Relaxed structures from a DFT study of the reaction SiH3CH3(g) → SiH2CH3* + H* (dissociative adsorption) at the two atoms of one dimer (bare Si and bare Si) on otherwise Cl-covered Si(001)-2×1

They can include metastable forms and reference structures, such as a clean host or a free molecule. Learned potentials proposed many of the starting structures, and made any amorphous part.

A slab (CCl14H38Si113), relaxed in r2SCAN+rVV10 with the first 64 atoms held:
166
Lattice="15.3748 0 0 0 15.3748 0 0 0 27.5" pbc="T T F"
H 1.922 0.789 6
H 5.766 0.789 6
H 9.609 0.789 6
H 13.453 0.789 6
H 1.922 3.055 6
H 5.766 3.055 6
H 9.609 3.055 6
H 13.453 3.055 6
H 1.922 4.633 6
H 5.766 4.633 6
H 9.609 4.633 6
H 13.453 4.633 6
H 1.922 6.899 6
H 5.766 6.899 6
H 9.609 6.899 6
H 13.453 6.899 6
H 1.922 8.476 6
H 5.766 8.476 6
H 9.609 8.476 6
H 13.453 8.476 6
H 1.922 10.742 6
H 5.766 10.742 6
H 9.609 10.742 6
H 13.453 10.742 6
H 1.922 12.32 6
H 5.766 12.32 6
H 9.609 12.32 6
H 13.453 12.32 6
H 1.922 14.586 6
H 5.766 14.586 6
H 9.609 14.586 6
H 13.453 14.586 6
Si 1.922 1.922 6.968
Si 5.766 1.922 6.968
Si 9.609 1.922 6.968
Si 13.453 1.922 6.968
Si 1.922 5.766 6.968
Si 5.766 5.766 6.968
Si 9.609 5.766 6.968
Si 13.453 5.766 6.968
Si 1.922 9.609 6.968
Si 5.766 9.609 6.968
Si 9.609 9.609 6.968
Si 13.453 9.609 6.968
Si 1.922 13.453 6.968
Si 5.766 13.453 6.968
Si 9.609 13.453 6.968
Si 13.453 13.453 6.968
Si 0 1.922 8.327
Si 3.844 1.922 8.327
Si 7.687 1.922 8.327
Si 11.531 1.922 8.327
Si 0 5.766 8.327
Si 3.844 5.766 8.327
Si 7.687 5.766 8.327
Si 11.531 5.766 8.327
Si 0 9.609 8.327
Si 3.844 9.609 8.327
Si 7.687 9.609 8.327
Si 11.531 9.609 8.327
Si 0 13.453 8.327
Si 3.844 13.453 8.327
Si 7.687 13.453 8.327
Si 11.531 13.453 8.327
Si 3.876 0 9.685
Si 7.661 0 9.686
Si 11.561 0 9.685
Si 15.343 0 9.684
Si 3.875 3.844 9.686
Si 7.656 3.841 9.68
Si 11.563 3.842 9.682
Si 15.338 3.845 9.687
Si 3.873 7.687 9.683
Si 7.664 7.687 9.683
Si 11.565 7.687 9.683
Si 15.34 7.687 9.684
Si 3.875 11.53 9.686
Si 7.656 11.533 9.68
Si 11.563 11.533 9.682
Si 15.338 11.53 9.687
Si 1.922 0 10.963
Si 9.612 0.001 10.972
Si 1.919 3.843 10.961
Si 9.607 3.837 10.954
Si 1.92 7.687 10.96
Si 9.614 7.688 10.964
Si 1.919 11.531 10.962
Si 9.608 11.538 10.954
Si 5.769 0 11.12
Si 13.452 0 11.121
Si 5.77 3.845 11.12
Si 13.447 3.852 11.128
Si 5.77 7.687 11.111
Si 13.454 7.687 11.125
Si 5.77 11.53 11.12
Si 13.447 11.522 11.128
Si 1.922 1.922 12.285
Si 9.615 1.926 12.291
Si 1.917 5.765 12.283
Si 9.644 5.755 12.273
Si 1.917 9.609 12.283
Si 9.644 9.62 12.273
Si 9.616 13.45 12.29
Si 1.922 13.452 12.286
Si 5.769 1.923 12.519
Si 13.45 1.923 12.515
Si 5.774 5.774 12.514
Si 13.424 5.773 12.532
Si 5.774 9.601 12.514
Si 13.424 9.602 12.533
Si 5.769 13.452 12.518
Si 13.45 13.451 12.516
Si 7.804 5.758 13.749
Si 7.804 9.616 13.748
Si 0.092 1.922 13.765
Si 3.752 1.922 13.766
Si 7.784 1.924 13.773
Si 11.442 1.933 13.778
Si 0.083 5.767 13.761
Si 3.753 5.763 13.758
Si 11.416 5.858 13.801
Si 11.415 9.516 13.803
Si 0.083 9.607 13.761
Si 3.753 9.611 13.758
Si 11.442 13.441 13.778
Si 0.091 13.452 13.765
Si 3.752 13.453 13.767
Si 7.784 13.452 13.77
Si 8.697 7.687 14.764
Si 0.712 0 14.978
Si 3.131 0 14.979
Si 8.408 0 14.982
Si 10.827 0 14.981
Si 0.709 3.847 14.974
Si 3.128 3.845 14.974
Si 8.428 3.851 14.966
Si 10.847 3.884 14.964
Si 0.709 7.687 14.975
Si 3.128 7.687 14.96
Si 0.709 11.527 14.974
Si 3.128 11.529 14.974
Si 8.425 11.526 14.964
Si 10.845 11.49 14.965
Si 11.026 7.685 15.285
H 7.843 7.685 16.251
Cl 0.011 -0.001 16.916
Cl 3.836 0 16.916
Cl 7.705 0 16.921
Cl 11.522 0.001 16.922
Cl 0.013 3.843 16.914
Cl 3.831 3.851 16.915
Cl 7.679 3.915 16.901
Cl 11.509 3.892 16.923
Cl 0.005 7.686 16.914
Cl 3.876 7.686 16.893
Cl 0.013 11.53 16.914
Cl 3.83 11.523 16.916
Cl 7.668 11.472 16.896
Cl 11.505 11.485 16.925
Si 8.452 7.736 17.721
H 9.279 8.956 17.736
H 9.239 6.493 17.822
H 6.327 8.677 18.533
H 6.327 6.905 18.655
C 6.933 7.803 18.774
H 7.241 7.876 19.821

A slab (CCl14H38Si113), relaxed in r2SCAN+rVV10 with the first 64 atoms held:
166
Lattice="15.3748 0 0 0 15.3748 0 0 0 27.5" pbc="T T F"
H 1.922 0.789 6
H 5.766 0.789 6
H 9.609 0.789 6
H 13.453 0.789 6
H 1.922 3.055 6
H 5.766 3.055 6
H 9.609 3.055 6
H 13.453 3.055 6
H 1.922 4.633 6
H 5.766 4.633 6
H 9.609 4.633 6
H 13.453 4.633 6
H 1.922 6.899 6
H 5.766 6.899 6
H 9.609 6.899 6
H 13.453 6.899 6
H 1.922 8.476 6
H 5.766 8.476 6
H 9.609 8.476 6
H 13.453 8.476 6
H 1.922 10.742 6
H 5.766 10.742 6
H 9.609 10.742 6
H 13.453 10.742 6
H 1.922 12.32 6
H 5.766 12.32 6
H 9.609 12.32 6
H 13.453 12.32 6
H 1.922 14.586 6
H 5.766 14.586 6
H 9.609 14.586 6
H 13.453 14.586 6
Si 1.922 1.922 6.968
Si 5.766 1.922 6.968
Si 9.609 1.922 6.968
Si 13.453 1.922 6.968
Si 1.922 5.766 6.968
Si 5.766 5.766 6.968
Si 9.609 5.766 6.968
Si 13.453 5.766 6.968
Si 1.922 9.609 6.968
Si 5.766 9.609 6.968
Si 9.609 9.609 6.968
Si 13.453 9.609 6.968
Si 1.922 13.453 6.968
Si 5.766 13.453 6.968
Si 9.609 13.453 6.968
Si 13.453 13.453 6.968
Si 0 1.922 8.327
Si 3.844 1.922 8.327
Si 7.687 1.922 8.327
Si 11.531 1.922 8.327
Si 0 5.766 8.327
Si 3.844 5.766 8.327
Si 7.687 5.766 8.327
Si 11.531 5.766 8.327
Si 0 9.609 8.327
Si 3.844 9.609 8.327
Si 7.687 9.609 8.327
Si 11.531 9.609 8.327
Si 0 13.453 8.327
Si 3.844 13.453 8.327
Si 7.687 13.453 8.327
Si 11.531 13.453 8.327
Si 3.874 -0.001 9.684
Si 7.653 0.001 9.681
Si 11.558 0 9.685
Si 15.344 0 9.683
Si 3.88 3.845 9.686
Si 7.655 3.843 9.682
Si 11.563 3.842 9.679
Si 15.344 3.845 9.685
Si 3.88 7.688 9.685
Si 7.655 7.688 9.686
Si 11.555 7.688 9.684
Si 15.345 7.688 9.684
Si 3.882 11.529 9.688
Si 7.656 11.531 9.684
Si 11.562 11.533 9.681
Si 15.344 11.53 9.686
Si 1.921 -0.001 10.963
Si 9.602 0.002 10.963
Si 1.924 3.844 10.962
Si 9.611 3.84 10.953
Si 1.924 7.687 10.961
Si 9.607 7.692 10.969
Si 1.925 11.53 10.963
Si 9.611 11.535 10.958
Si 13.452 0.001 11.116
Si 13.449 3.846 11.119
Si 5.77 3.852 11.128
Si 5.766 7.688 11.127
Si 13.45 7.688 11.112
Si 5.773 11.519 11.132
Si 13.449 11.528 11.12
Si 5.765 15.373 11.12
Si 1.921 1.922 12.285
Si 9.6 1.924 12.282
Si 1.926 5.766 12.284
Si 9.576 5.758 12.275
Si 1.928 9.608 12.285
Si 9.58 9.62 12.287
Si 1.921 13.452 12.286
Si 9.597 13.455 12.28
Si 5.766 1.922 12.513
Si 13.451 1.923 12.513
Si 5.791 5.772 12.533
Si 13.446 5.774 12.514
Si 5.798 9.6 12.541
Si 13.445 9.601 12.518
Si 5.769 13.45 12.516
Si 13.453 13.453 12.512
Si 11.432 13.461 13.749
Si 0.091 1.921 13.766
Si 3.751 1.921 13.765
Si 7.775 1.928 13.772
Si 11.433 1.921 13.757
Si 0.091 5.763 13.759
Si 3.758 5.769 13.764
Si 11.418 5.758 13.751
Si 7.8 5.856 13.799
Si 7.807 9.512 13.816
Si 0.092 9.61 13.76
Si 3.76 9.604 13.765
Si 11.422 9.616 13.766
Si 7.778 13.439 13.777
Si 0.091 13.452 13.767
Si 3.752 13.452 13.765
Si 10.524 7.683 14.779
Si 0.712 -0.001 14.979
Si 3.131 -0.001 14.978
Si 8.393 -0.002 14.977
Si 10.812 0.002 14.973
Si 0.714 3.844 14.974
Si 3.133 3.847 14.974
Si 10.791 3.842 14.953
Si 8.372 3.879 14.954
Si 0.704 7.686 14.968
Si 3.126 7.687 14.982
Si 0.717 11.529 14.976
Si 3.136 11.527 14.974
Si 8.384 11.492 14.97
Si 10.806 11.547 14.958
Si 8.194 7.675 15.295
H 11.368 7.603 16.282
Cl 3.833 0 16.915
Cl 7.7 0.003 16.919
Cl 11.52 0.014 16.91
Cl 0.015 3.847 16.915
Cl 3.831 3.842 16.914
Cl 7.711 3.88 16.917
Cl 11.546 3.869 16.884
Cl 3.834 7.686 16.92
Cl 15.305 7.683 16.89
Cl 0.026 11.52 16.92
Cl 3.838 11.532 16.912
Cl 7.73 11.498 16.933
Cl 11.606 11.603 16.87
Cl 0.007 15.373 16.915
H 9.995 9.218 17.468
Si 10.905 8.09 17.725
H 9.376 6.175 18.016
H 12.223 8.526 18.242
C 10.154 6.657 18.608
H 10.905 5.917 18.877
H 9.689 7.036 19.523
